Relaxed structures: R-3m Bi2Te3(0001) on F-43m BN(111)B

4 cells of Bi2Te3(0001) on 12 of BN(111)B, with [11-20] along [1-21]; the film is strained by +0.7% and +0.7% in the plane and −0.7% along its normal. The learned potential PET-MAD placed the film on the substrate, for up to three pairs of terminations. DFT then relaxed up to 6 Å on each side of the interface, with the rest of the substrate held and the rest of the film rigid, and the same atoms of each slab alone.

The interface (108 B, 24 Bi, 108 N and 36 Te atoms), relaxed in r2SCAN+rVV10:
276
Lattice="0 8.8441 0 -7.6592 -4.422 0 0 0 61.44" pbc="T T F"
B -6.435 -2.24 6.594
B -5.106 0.06 6.596
B 0 0.06 6.596
B -6.33 2.182 6.596
B -3.882 2.182 6.594
B -1.224 2.182 6.596
B -2.553 4.482 6.596
B -3.777 6.604 6.596
B -1.329 6.604 6.594
N -5.106 -1.474 6.732
N -2.553 2.948 6.732
N 0 7.37 6.732
N -6.429 -3.657 6.78
N -6.336 0.764 6.784
N -3.876 0.765 6.78
N -1.23 0.764 6.784
N -5.106 2.897 6.782
N 0 2.897 6.782
N -3.783 5.186 6.784
N -1.323 5.187 6.78
N -2.553 7.319 6.782
B -2.553 -1.463 8.348
B -6.392 0.733 8.347
B -3.82 0.733 8.347
B -1.286 0.733 8.347
B -5.106 2.959 8.348
B 0 2.959 8.348
B -6.373 5.155 8.347
B -3.839 5.155 8.347
B -1.267 5.155 8.347
B -5.106 -1.473 8.442
B -2.553 2.949 8.442
B 0 7.371 8.442
N -5.107 -2.948 8.882
N -6.384 -0.737 8.883
N -3.83 -0.736 8.882
N -1.278 -0.737 8.883
N -5.107 1.474 8.908
N -2.554 1.474 8.882
N -0.001 1.474 8.908
N -6.383 3.686 8.882
N -3.831 3.685 8.883
N -1.277 3.686 8.882
N -2.554 5.896 8.908
N -0.001 5.896 8.882
B -5.106 -2.948 10.456
B -6.383 -0.737 10.456
B -3.83 -0.737 10.456
B -1.276 -0.737 10.456
B -5.106 1.474 10.456
B -2.553 1.474 10.456
B 0 1.474 10.456
B -6.383 3.685 10.456
B -3.83 3.685 10.456
B -1.276 3.685 10.456
B -2.553 5.896 10.456
B 0 5.896 10.456
N -6.383 -2.211 10.977
N -3.83 -2.211 10.977
N -5.106 0 10.977
N -2.553 0 10.977
N 0 0 10.977
N -6.383 2.211 10.977
N -3.83 2.211 10.977
N -1.276 2.211 10.977
N -5.106 4.422 10.977
N -2.553 4.422 10.977
N 0 4.422 10.977
N -1.276 6.633 10.977
B -6.383 -2.211 12.54
B -3.83 -2.211 12.54
B -5.106 0 12.54
B -2.553 0 12.54
B 0 0 12.54
B -6.383 2.211 12.54
B -3.83 2.211 12.54
B -1.276 2.211 12.54
B -5.106 4.422 12.54
B -2.553 4.422 12.54
B 0 4.422 12.54
B -1.276 6.633 12.54
N -6.383 -3.685 13.061
N -5.106 -1.474 13.061
N -2.553 -1.474 13.061
N -6.383 0.737 13.061
N -3.83 0.737 13.061
N -1.276 0.737 13.061
N -5.106 2.948 13.061
N -2.553 2.948 13.061
N 0 2.948 13.061
N -3.83 5.159 13.061
N -1.276 5.159 13.061
N 0 7.37 13.061
B -6.383 -3.685 14.625
B -5.106 -1.474 14.625
B -2.553 -1.474 14.625
B -6.383 0.737 14.625
B -3.83 0.737 14.625
B -1.276 0.737 14.625
B -5.106 2.948 14.625
B -2.553 2.948 14.625
B 0 2.948 14.625
B -3.83 5.159 14.625
B -1.276 5.159 14.625
B 0 7.37 14.625
N -5.106 -2.948 15.146
N -6.383 -0.737 15.146
N -3.83 -0.737 15.146
N -1.276 -0.737 15.146
N -5.106 1.474 15.146
N -2.553 1.474 15.146
N 0 1.474 15.146
N -6.383 3.685 15.146
N -3.83 3.685 15.146
N -1.276 3.685 15.146
N -2.553 5.896 15.146
N 0 5.896 15.146
B -5.106 -2.948 16.709
B -6.383 -0.737 16.709
B -3.83 -0.737 16.709
B -1.276 -0.737 16.709
B -5.106 1.474 16.709
B -2.553 1.474 16.709
B 0 1.474 16.709
B -6.383 3.685 16.709
B -3.83 3.685 16.709
B -1.276 3.685 16.709
B -2.553 5.896 16.709
B 0 5.896 16.709
N -6.383 -2.211 17.23
N -3.83 -2.211 17.23
N -5.106 0 17.23
N -2.553 0 17.23
N 0 0 17.23
N -6.383 2.211 17.23
N -3.83 2.211 17.23
N -1.276 2.211 17.23
N -5.106 4.422 17.23
N -2.553 4.422 17.23
N 0 4.422 17.23
N -1.276 6.633 17.23
B -6.383 -2.211 18.794
B -3.83 -2.211 18.794
B -5.106 0 18.794
B -2.553 0 18.794
B 0 0 18.794
B -6.383 2.211 18.794
B -3.83 2.211 18.794
B -1.276 2.211 18.794
B -5.106 4.422 18.794
B -2.553 4.422 18.794
B 0 4.422 18.794
B -1.276 6.633 18.794
N -6.383 -3.685 19.315
N -5.106 -1.474 19.315
N -2.553 -1.474 19.315
N -6.383 0.737 19.315
N -3.83 0.737 19.315
N -1.276 0.737 19.315
N -5.106 2.948 19.315
N -2.553 2.948 19.315
N 0 2.948 19.315
N -3.83 5.159 19.315
N -1.276 5.159 19.315
N 0 7.37 19.315
B -6.388 -3.687 20.879
B -5.108 -1.479 20.891
B -6.389 0.742 20.887
B -3.817 0.737 20.898
B -1.285 0.747 20.882
B -7.655 2.935 20.882
B -5.102 2.947 20.869
B -2.549 2.943 20.889
B 0 2.952 20.869
B -3.832 5.162 20.895
B -1.272 5.168 20.902
B -2.555 7.367 20.875
N -6.379 -0.736 21.37
N -3.818 -0.749 21.398
N -5.103 1.472 21.369
N -0.005 1.479 21.371
N -6.38 3.679 21.369
N -3.827 3.688 21.373
N -1.276 3.688 21.373
N -2.558 5.912 21.407
N -1.276 8.106 21.357
N -5.127 -2.96 21.451
N -2.546 1.472 21.465
N -0.001 5.902 21.467
B -6.317 -0.697 22.919
B -5.086 1.393 22.911
B -0.008 1.431 22.927
B -6.429 3.703 22.919
B -3.752 3.727 22.923
B -1.333 3.738 22.921
B -1.21 8.145 22.868
B -3.862 -0.725 22.98
B -2.561 5.855 23.012
B -5.173 -2.982 23.114
B -7.638 1.477 23.216
B -2.529 1.489 23.214
N -5.086 -0.002 23.423
N -7.649 4.426 23.384
N -2.543 4.434 23.437
N -6.478 -2.162 23.524
N -3.885 -2.24 23.47
N -7.647 -0.064 23.491
N -6.299 2.247 23.523
N -3.878 2.251 23.484
N -1.199 2.266 23.53
N -5.111 4.317 23.526
N -2.499 -0.081 23.557
N -1.321 6.712 23.567
B -5.077 2.905 24.224
B -0.013 3.016 24.275
B -1.936 7.712 24.603
Te -3.893 -1.96 25.58
Te -0.516 8.489 26.219
Te -4.566 2.195 26.486
Te -0.463 3.577 26.539
Bi -3.75 4.738 27.768
Bi -7.111 1.655 27.899
Bi -2.795 -0.306 28.305
Bi -6.597 -2.742 28.359
Te -5.78 -0.473 30.128
Te -1.947 1.774 30.205
Te -1.952 6.255 30.16
Te -5.776 3.8 30.287
Bi -4.469 1.729 32.229
Bi -0.64 3.939 32.229
Bi -4.469 6.15 32.229
Bi -0.64 8.362 32.229
Te -7.023 -2.696 33.934
Te -3.193 -0.485 33.934
Te -7.023 1.726 33.934
Te -3.193 3.937 33.934
Te -5.744 -0.483 36.926
Te -1.915 1.728 36.926
Te -5.744 3.939 36.926
Te -1.915 6.15 36.926
Bi -4.467 1.73 38.629
Bi -0.637 3.941 38.629
Bi -4.467 6.152 38.629
Bi -0.637 8.363 38.629
Te -7.019 -2.695 40.654
Te -3.19 -0.484 40.654
Te -7.019 1.727 40.654
Te -3.19 3.938 40.654
Bi -5.746 -0.483 42.681
Bi -1.916 1.728 42.681
Bi -5.746 3.94 42.681
Bi -1.916 6.151 42.681
Te -4.47 1.726 44.386
Te -0.64 3.937 44.386
Te -4.47 6.148 44.386
Te -0.64 8.359 44.386
Te -7.021 -2.694 47.378
Te -3.191 -0.483 47.378
Te -7.021 1.728 47.378
Te -3.191 3.939 47.378
Bi -5.744 -0.481 49.082
Bi -1.914 1.73 49.082
Bi -5.744 3.941 49.082
Bi -1.914 6.152 49.082
Te -4.464 1.729 51.104
Te -0.634 3.94 51.104
Te -4.464 6.151 51.104
Te -0.634 8.362 51.104
Bi -7.017 -2.692 53.158
Bi -3.187 -0.481 53.158
Bi -7.017 1.73 53.158
Bi -3.187 3.941 53.158
Te -5.74 -0.483 54.851
Te -1.911 1.728 54.851
Te -5.74 3.939 54.851
Te -1.911 6.15 54.851

The strained slab of R-3m Bi2Te3(0001) alone (24 Bi and 36 Te atoms), relaxed in r2SCAN+rVV10:
60
Lattice="0 8.8441 0 -7.6592 -4.422 0 0 0 43.2" pbc="T T F"
Te -4.39 1.809 7.412
Te -0.56 4.02 7.412
Te -4.39 6.231 7.412
Te -0.56 8.442 7.412
Bi -6.94 -2.607 9.105
Bi -3.111 -0.396 9.105
Bi -6.94 1.815 9.105
Bi -3.111 4.026 9.105
Te -5.665 -0.4 11.138
Te -1.836 1.811 11.138
Te -5.665 4.022 11.138
Te -1.836 6.233 11.138
Bi -4.385 1.819 13.173
Bi -0.556 4.03 13.173
Bi -4.385 6.241 13.173
Bi -0.556 8.452 13.173
Te -6.939 -2.605 14.878
Te -3.109 -0.394 14.878
Te -6.939 1.817 14.878
Te -3.109 4.028 14.878
Te -5.66 -0.393 17.87
Te -1.831 1.818 17.87
Te -5.66 4.029 17.87
Te -1.831 6.24 17.87
Bi -4.383 1.821 19.573
Bi -0.553 4.032 19.573
Bi -4.383 6.243 19.573
Bi -0.553 8.454 19.573
Te -6.935 -2.604 21.599
Te -3.106 -0.393 21.599
Te -6.935 1.818 21.599
Te -3.106 4.029 21.599
Bi -5.662 -0.392 23.625
Bi -1.832 1.819 23.625
Bi -5.662 4.03 23.625
Bi -1.832 6.241 23.625
Te -4.386 1.817 25.331
Te -0.556 4.028 25.331
Te -4.386 6.239 25.331
Te -0.556 8.45 25.331
Te -6.937 -2.604 28.323
Te -3.107 -0.393 28.323
Te -6.937 1.818 28.323
Te -3.107 4.029 28.323
Bi -5.659 -0.39 30.026
Bi -1.83 1.821 30.026
Bi -5.659 4.032 30.026
Bi -1.83 6.243 30.026
Te -4.38 1.82 32.048
Te -0.55 4.031 32.048
Te -4.38 6.242 32.048
Te -0.55 8.453 32.048
Bi -6.933 -2.601 34.102
Bi -3.103 -0.39 34.102
Bi -6.933 1.821 34.102
Bi -3.103 4.032 34.102
Te -5.656 -0.392 35.796
Te -1.827 1.819 35.796
Te -5.656 4.029 35.796
Te -1.827 6.24 35.796

The interface (108 B, 24 Bi, 108 N and 36 Te atoms), relaxed in r2SCAN+rVV10:
276
Lattice="0 8.8441 0 -7.6592 -4.422 0 0 0 64" pbc="T T F"
N -5.103 -2.942 7.16
N -7.656 1.48 7.16
N -2.55 1.48 7.16
B -6.179 -3.563 8.239
B -5.101 -1.704 8.239
B -6.584 0.861 8.242
B -3.626 0.859 8.239
B -1.478 0.861 8.242
B -7.654 2.718 8.239
B -2.548 2.718 8.239
B -4.031 5.283 8.242
B -1.073 5.281 8.239
B -7.656 -1.47 8.487
B -2.55 -1.47 8.487
B -5.103 2.951 8.487
N -7.658 -2.924 8.625
N -6.398 -0.745 8.624
N -3.809 -0.745 8.624
N -1.292 -0.745 8.624
N -5.105 1.498 8.625
N -6.362 3.677 8.624
N -3.844 3.677 8.624
N -1.256 3.677 8.624
N -2.552 5.921 8.625
N -5.104 -2.942 9.153
N -7.657 1.48 9.153
N -2.551 1.48 9.153
B -6.379 -0.737 10.39
B -3.823 -0.734 10.39
B -5.106 1.478 10.391
B 0.001 1.478 10.391
B -6.376 3.688 10.39
B -3.826 3.685 10.39
B -1.27 3.688 10.39
B -2.552 5.9 10.391
B -1.273 8.107 10.39
B -5.104 -2.946 10.554
B -7.657 1.477 10.554
B -2.551 1.477 10.554
N -7.657 -4.421 10.859
N -6.401 -2.2 10.944
N -3.81 -2.196 10.948
N -7.653 -0.019 10.944
N -5.104 0.001 10.859
N -2.547 -0.019 10.944
N -6.363 2.226 10.948
N -3.848 2.223 10.944
N -1.256 2.226 10.948
N -5.1 4.403 10.944
N -2.551 4.423 10.859
N -1.295 6.645 10.944
B -6.383 -2.211 12.503
B -3.83 -2.211 12.503
B -5.106 0 12.503
B -2.553 0 12.503
B 0 0 12.503
B -6.383 2.211 12.503
B -3.83 2.211 12.503
B -1.276 2.211 12.503
B -5.106 4.422 12.503
B -2.553 4.422 12.503
B 0 4.422 12.503
B -1.276 6.633 12.503
N -6.383 -3.685 13.024
N -5.106 -1.474 13.024
N -2.553 -1.474 13.024
N -6.383 0.737 13.024
N -3.83 0.737 13.024
N -1.276 0.737 13.024
N -5.106 2.948 13.024
N -2.553 2.948 13.024
N 0 2.948 13.024
N -3.83 5.159 13.024
N -1.276 5.159 13.024
N 0 7.37 13.024
B -6.383 -3.685 14.588
B -5.106 -1.474 14.588
B -2.553 -1.474 14.588
B -6.383 0.737 14.588
B -3.83 0.737 14.588
B -1.276 0.737 14.588
B -5.106 2.948 14.588
B -2.553 2.948 14.588
B 0 2.948 14.588
B -3.83 5.159 14.588
B -1.276 5.159 14.588
B 0 7.37 14.588
N -5.106 -2.948 15.109
N -6.383 -0.737 15.109
N -3.83 -0.737 15.109
N -1.276 -0.737 15.109
N -5.106 1.474 15.109
N -2.553 1.474 15.109
N 0 1.474 15.109
N -6.383 3.685 15.109
N -3.83 3.685 15.109
N -1.276 3.685 15.109
N -2.553 5.896 15.109
N 0 5.896 15.109
B -5.106 -2.948 16.672
B -6.383 -0.737 16.672
B -3.83 -0.737 16.672
B -1.276 -0.737 16.672
B -5.106 1.474 16.672
B -2.553 1.474 16.672
B 0 1.474 16.672
B -6.383 3.685 16.672
B -3.83 3.685 16.672
B -1.276 3.685 16.672
B -2.553 5.896 16.672
B 0 5.896 16.672
N -6.383 -2.211 17.194
N -3.83 -2.211 17.194
N -5.106 0 17.194
N -2.553 0 17.194
N 0 0 17.194
N -6.383 2.211 17.194
N -3.83 2.211 17.194
N -1.276 2.211 17.194
N -5.106 4.422 17.194
N -2.553 4.422 17.194
N 0 4.422 17.194
N -1.276 6.633 17.194
B -6.383 -2.211 18.757
B -3.83 -2.211 18.757
B -5.106 0 18.757
B -2.553 0 18.757
B 0 0 18.757
B -6.383 2.211 18.757
B -3.83 2.211 18.757
B -1.276 2.211 18.757
B -5.106 4.422 18.757
B -2.553 4.422 18.757
B 0 4.422 18.757
B -1.276 6.633 18.757
N -6.383 -3.685 19.278
N -5.106 -1.474 19.278
N -2.553 -1.474 19.278
N -6.383 0.737 19.278
N -3.83 0.737 19.278
N -1.276 0.737 19.278
N -5.106 2.948 19.278
N -2.553 2.948 19.278
N 0 2.948 19.278
N -3.83 5.159 19.278
N -1.276 5.159 19.278
N 0 7.37 19.278
B -6.383 -3.685 20.842
B -5.106 -1.474 20.842
B -2.553 -1.474 20.842
B -6.383 0.737 20.842
B -3.83 0.737 20.842
B -1.276 0.737 20.842
B -5.106 2.948 20.842
B -2.553 2.948 20.842
B 0 2.948 20.842
B -3.83 5.159 20.842
B -1.276 5.159 20.842
B 0 7.37 20.842
N -5.106 -2.948 21.363
N -6.383 -0.737 21.363
N -3.83 -0.737 21.363
N -1.276 -0.737 21.363
N -5.106 1.474 21.363
N -2.553 1.474 21.363
N 0 1.474 21.363
N -6.383 3.685 21.363
N -3.83 3.685 21.363
N -1.276 3.685 21.363
N -2.553 5.896 21.363
N 0 5.896 21.363
B -6.376 -0.735 22.94
B -3.835 -0.733 22.937
B -7.658 1.468 22.917
B -5.103 1.461 22.937
B -2.551 1.47 22.916
B 0 1.464 22.939
B -6.387 3.688 22.937
B -3.818 3.687 22.936
B -1.286 3.687 22.94
B -5.106 5.894 22.917
B -2.552 5.887 22.936
B -1.265 8.111 22.936
N -5.106 -0.005 23.415
N -7.656 4.421 23.415
N -2.553 4.423 23.416
N -1.291 6.641 23.45
N -6.397 -2.205 23.459
N -2.549 -0.023 23.456
N -6.364 2.217 23.454
N -3.843 2.219 23.456
N -1.262 2.218 23.461
N -5.102 4.401 23.457
N -0.003 4.4 23.459
N -3.812 6.642 23.454
B -6.13 -2.359 25.002
B -4.082 -2.355 24.991
B -5.108 -0.001 25.022
B -0.003 0.004 25.022
B -2.552 0.293 24.992
B -6.631 2.067 24.991
B -3.58 2.071 24.995
B -1.531 2.068 25.006
B -2.549 4.42 25.022
B -5.107 4.711 24.992
B 0.001 4.718 25.002
B -1.026 6.491 24.987
N -5.105 -1.461 25.499
N -6.368 0.734 25.5
N -3.841 0.733 25.486
N -1.267 0.731 25.503
N -7.658 2.961 25.483
N -2.557 2.963 25.505
N -6.394 5.149 25.5
N -3.817 5.152 25.484
N -1.289 5.159 25.498
Te -0.012 2.737 28.646
Te -3.838 0.518 28.684
Te -3.835 4.947 28.682
Te -0.02 7.146 28.684
Bi -6.397 4.95 30.35
Bi -6.396 0.519 30.355
Bi -2.555 2.741 30.353
Bi -2.562 7.163 30.391
Te -5.123 -1.689 32.427
Te -1.288 0.528 32.425
Te -5.116 2.737 32.414
Te -1.287 4.94 32.428
Bi -3.836 0.537 34.437
Bi -0.007 2.748 34.437
Bi -3.836 4.959 34.437
Bi -0.007 7.17 34.437
Te -6.39 0.535 36.142
Te -2.56 2.746 36.142
Te -6.39 4.957 36.142
Te -2.56 7.168 36.142
Te -5.112 -1.675 39.134
Te -1.282 0.536 39.134
Te -5.112 2.747 39.134
Te -1.282 4.958 39.134
Bi -3.834 0.539 40.838
Bi -0.004 2.75 40.838
Bi -3.834 4.961 40.838
Bi -0.004 7.172 40.838
Te -6.386 0.536 42.863
Te -2.557 2.747 42.863
Te -6.386 4.958 42.863
Te -2.557 7.169 42.863
Bi -5.113 -1.674 44.889
Bi -1.283 0.537 44.889
Bi -5.113 2.748 44.889
Bi -1.283 4.959 44.889
Te -3.837 0.535 46.595
Te -0.007 2.746 46.595
Te -3.837 4.957 46.595
Te -0.007 7.168 46.595
Te -6.388 0.536 49.587
Te -2.558 2.747 49.587
Te -6.388 4.958 49.587
Te -2.558 7.169 49.587
Bi -5.11 -1.672 51.29
Bi -1.281 0.539 51.29
Bi -5.11 2.75 51.29
Bi -1.281 4.961 51.29
Te -3.831 0.538 53.312
Te -0.001 2.749 53.312
Te -3.831 4.96 53.312
Te -0.001 7.171 53.312
Bi -6.384 0.539 55.366
Bi -2.554 2.75 55.366
Bi -6.384 4.961 55.366
Bi -2.554 7.172 55.366
Te -5.107 -1.675 57.06
Te -1.278 0.537 57.06
Te -5.107 2.747 57.06
Te -1.278 4.959 57.06
